Relaxed structures: amorphous As5Te78S17

A learned potential made each cell by melting and quenching, and DFT then relaxed it at 0 K.

A cell of the glass, with its volume free (As4S17Te77), relaxed in r2SCAN+rVV10:
98
Lattice="14.8954 0 0 0 14.8954 0 0 0 14.8954" pbc="T T T"
Te 8.98 6.841 0.329
Te 4.129 7.551 0.833
Te 10.752 14.262 0.945
Te 5.574 9.903 0.966
S 8.096 1.776 1.145
Te 2.174 12.077 1.218
S 6.863 3.364 1.423
Te 14.102 9.047 1.425
Te 0.633 6.079 1.818
Te 14.794 1.174 1.929
Te 13.409 13.61 1.877
Te 2.215 3.7 2.229
Te 9.603 9.245 2.152
Te 9.641 5.104 2.396
Te 3.047 0.03 2.571
Te 13.174 4.005 2.646
Te 5.323 13.289 2.566
S 11.765 6.055 2.971
Te 9.506 12.962 3.094
Te 7.048 8.945 3.265
Te 5.452 5.31 3.431
Te 3.936 7.658 3.757
Te 2.767 10.908 3.819
Te 11.108 2.428 3.851
Te 7.307 14.507 4.189
Te 5.479 2.497 4.646
Te 10.614 9.994 4.845
Te 0.184 10.541 4.782
Te 1.661 13.886 4.878
Te 7.727 6.302 5.018
Te 1.838 3.685 5.063
Te 0.29 1.429 5.41
Te 0.156 7.857 5.617
Te 8.262 2.302 5.999
Te 10.52 7.497 6.004
Te 7.509 11.522 5.989
Te 4.933 14.732 6.151
As 12.153 2.417 6.305
Te 12.813 13.4 6.437
S 12.705 4.627 6.49
S 5.311 12.133 6.539
Te 5.791 8.115 6.769
Te 4.633 4.1 7.021
S 10.279 2.122 7.529
Te 7.332 4.523 7.63
Te 11.182 11.444 7.625
Te 3.339 9.416 7.664
Te 0.237 12.649 7.711
Te 13.411 8.23 7.784
Te 8.889 13.075 8.011
Te 8.648 8.326 8.313
Te 6.463 0.678 8.386
S 0.851 4.635 8.523
As 13.383 4.737 8.698
Te 2.24 1.081 8.972
Te 3.883 11.878 9.223
S 13.2 2.55 9.257
Te 5.226 6.04 9.314
Te 2.318 7.826 9.703
S 10.714 8.741 9.815
Te 0.063 9.385 9.838
S 10.657 4.875 9.941
Te 0.005 14.138 10.058
Te 4.413 0.051 10.347
Te 6.645 9.36 10.256
As 11.217 2.686 10.424
Te 7.739 2.914 10.394
Te 1.681 3.673 10.544
Te 12.688 12.144 10.703
Te 5.08 3.729 10.994
Te 8.346 11.724 10.998
S 2.565 11.29 11.143
Te 10.239 14.046 11.192
S 13.523 6.159 11.431
S 10.37 7.921 11.625
As 11.384 5.797 11.896
Te 7.733 0.407 12.139
S 12.121 2.995 12.5
Te 7.031 7.754 12.533
Te 1.929 5.952 12.702
Te 4.201 10.638 12.89
Te 12.65 0.447 12.983
S 4.684 7.512 12.963
Te 8.643 4.609 13.266
S 4.753 12.951 13.324
Te 13.603 12.483 13.381
Te 2.543 14.121 13.444
Te 8.227 11.1 13.75
Te 2.978 3.152 13.89
Te 14.326 5.72 13.919
Te 12.821 8.42 13.946
Te 0.202 1.481 14.004
Te 5.881 3.906 14.01
Te 11.47 10.99 14.44
S 3.945 0.88 14.528
Te 10.013 2.542 14.512
Te 7.854 13.738 14.611
Te 1.397 9.781 14.717

A cell of the glass, with its volume free (As4S17Te77), relaxed in r2SCAN+rVV10:
98
Lattice="14.9018 0 0 0 14.9018 0 0 0 14.9018" pbc="T T T"
Te 9.87 14.787 0.138
Te 12.65 5.398 0.48
Te 1.079 10.524 0.733
Te 1.534 13.298 0.686
Te 5.806 12.62 0.878
Te 4.66 9.075 1.128
Te 12.619 2.266 1.327
S 8.085 5.472 1.311
S 8.604 8.813 1.363
Te 3.311 5.244 1.464
Te 13.325 10.428 1.613
Te 12.702 14.265 1.748
Te 1.236 3.506 1.966
S 5.641 1.711 2.33
Te 10.19 11.417 2.548
Te 10.255 5.168 2.554
S 6.787 5.923 2.739
Te 3.448 13.137 2.725
Te 6.93 8.511 2.895
As 7.454 0.438 2.996
S 9.091 2.022 3.054
Te 14.709 7.153 3.113
Te 0.208 14.535 3.423
As 1.821 11.09 3.79
Te 10.371 7.656 3.897
S 3.313 9.44 3.95
Te 7.569 11.801 3.922
Te 11.08 13.629 3.998
Te 4.972 3.16 4.22
Te 13.106 4.712 4.168
Te 14.014 9.539 4.305
S 12.194 2.265 4.532
Te 2.123 6.067 4.642
S 2.872 2.141 4.814
S 5.294 12.299 5.119
S 7.219 0.496 5.25
As 9.049 1.911 5.332
S 5.47 6.921 5.466
Te 13.842 0.93 5.647
S 8.173 3.946 5.736
Te 3.172 14.889 5.863
As 4.198 10.506 5.98
Te 11.597 6.314 6.069
S 2.172 11.543 6.068
Te 10.954 10.315 6.152
Te 9.037 12.337 6.301
S 7.203 7.119 6.511
Te 0.133 4.002 6.64
Te 4.192 5.153 6.751
Te 0.694 7.172 6.822
Te 7.277 9.37 7.403
Te 13.334 12.293 7.368
S 12.931 3.612 7.781
Te 7.387 3.257 7.986
Te 3.012 7.689 8.237
Te 0.653 13.692 8.202
Te 10.463 8.347 8.31
Te 10.508 0.158 8.441
Te 4.358 0.549 8.387
Te 2.215 3.161 8.459
Te 6.479 13.645 8.572
Te 4.302 11.706 8.894
Te 9.914 2.951 9.125
Te 1.682 9.982 9.277
Te 12.981 8.331 9.597
Te 5.766 9.456 9.747
Te 14.526 0.883 9.767
Te 12.902 11.1 10
Te 12.85 4.388 10.092
Te 9.813 5.892 10.057
Te 7.045 6.215 10.423
Te 9.735 11.984 10.575
Te 12.123 14.669 10.669
Te 6.366 1.889 10.806
Te 1.36 4.401 10.957
Te 2.285 0.059 11.722
Te 9.102 9.527 11.651
Te 1.114 12.426 11.674
Te 2.091 8.84 11.846
Te 7.463 13.157 11.813
Te 3.801 5.271 11.924
Te 8.71 1.196 12.549
S 4.458 14.031 12.468
Te 3.42 11.153 12.735
Te 11.112 5.499 12.886
Te 5.071 3.05 12.958
Te 6.973 6.762 13.133
Te 14.753 5.919 13.385
Te 12.647 11.197 13.376
S 13.636 14.498 13.432
Te 11.131 9.002 13.525
Te 13.813 1.88 13.656
Te 9.123 3.695 13.669
Te 6.145 9.421 13.73
Te 8.57 12.465 14.39
Te 1.647 1.968 14.58
Te 5.048 0.154 14.65
Te 1.865 7.169 14.797

A cell of the glass, with its volume free (As4S17Te77), relaxed in r2SCAN+rVV10:
98
Lattice="14.933 0 0 0 14.933 0 0 0 14.933" pbc="T T T"
Te 13.1 7.415 0.039
Te 13.639 10.469 0.419
Te 11.22 3.918 0.471
S 10.517 11.242 0.503
As 8.391 12.095 0.492
Te 1.535 5.754 0.636
As 4.196 11.309 1.017
Te 2.17 1.709 1.083
S 4.563 13.638 1.124
S 1.996 10.969 1.352
As 1.004 14.332 1.54
Te 13.524 0.505 1.633
S 7.078 9.29 1.698
Te 9.519 1.479 2.185
Te 6.824 2.438 2.358
Te 9.175 8.211 2.449
Te 8.086 5.624 2.617
S 8.513 12.97 2.577
Te 14.81 4.014 2.903
Te 5.071 6.842 2.858
Te 2.256 7.626 2.851
S 14.585 9.729 2.987
S 4.614 11.126 3.231
Te 12.437 13.48 3.301
Te 4.238 4.247 3.364
Te 11.93 6.763 3.487
Te 12.335 9.54 3.674
Te 2.331 1.564 4.094
Te 10.25 3.248 4.214
Te 2.588 12.136 4.209
Te 8.283 11.232 4.304
Te 1.143 5.722 4.655
Te 4.288 14.673 4.731
Te 6.608 1.566 4.99
Te 14.47 13.464 5.184
Te 11.445 1.196 5.688
Te 1.176 9.897 5.67
Te 10.722 11.921 5.767
Te 5.264 4.066 5.987
Te 11.056 6.22 6.129
Te 8.372 6.765 6.132
Te 14.828 1.676 6.201
S 5.771 12.143 6.179
Te 4.009 6.827 6.311
Te 5.211 9.685 6.517
Te 14.726 7.535 6.827
Te 9.319 14.107 6.966
Te 8.151 9.406 7.236
Te 12.936 12.654 7.625
Te 1.904 0.34 7.742
Te 14.215 3.928 7.661
Te 2.643 10.603 7.967
Te 5.725 13.54 8.096
Te 11.149 2.336 8.219
Te 10.976 9.217 8.244
Te 2.347 6.559 8.501
S 8.906 1.425 8.552
Te 7.513 3.771 8.754
Te 8.24 12.443 9.066
Te 6.738 6.607 9.207
Te 13.97 8.722 9.536
Te 0.586 11.66 9.811
Te 11.177 11.651 9.815
Te 0.252 14.698 9.92
Te 10.047 7.287 10.148
Te 3.175 2.607 10.187
Te 14.372 2.616 10.53
Te 12.663 6.292 10.46
Te 4.369 6.564 10.541
Te 5.321 1.032 10.889
Te 6.546 10.168 10.877
Te 3.766 9.538 11.049
Te 3.08 12.466 11.123
Te 11.222 14.538 11.203
Te 11.217 3.651 11.283
Te 7.217 3.113 11.411
Te 0.948 8.057 11.487
S 9.321 5.047 11.904
Te 8.42 13.639 12.189
Te 5.75 12.325 12.588
Te 13.455 13.916 12.733
Te 3.307 3.583 12.868
S 12.779 10.678 12.947
Te 14.456 1.645 13.227
Te 2.396 0.563 13.346
S 1.104 4.41 13.298
Te 10.809 1.869 13.434
As 10.658 10.124 13.412
Te 6.025 6.582 13.763
S 10.916 7.956 14.011
S 12.839 5.106 14.063
Te 1.279 9.995 14.086
Te 3.206 7.745 14.231
Te 6.998 9.102 14.177
S 4.775 14.456 14.221
S 1.256 13.532 14.348
S 8.578 14.214 14.573
Te 8.482 5.066 14.811
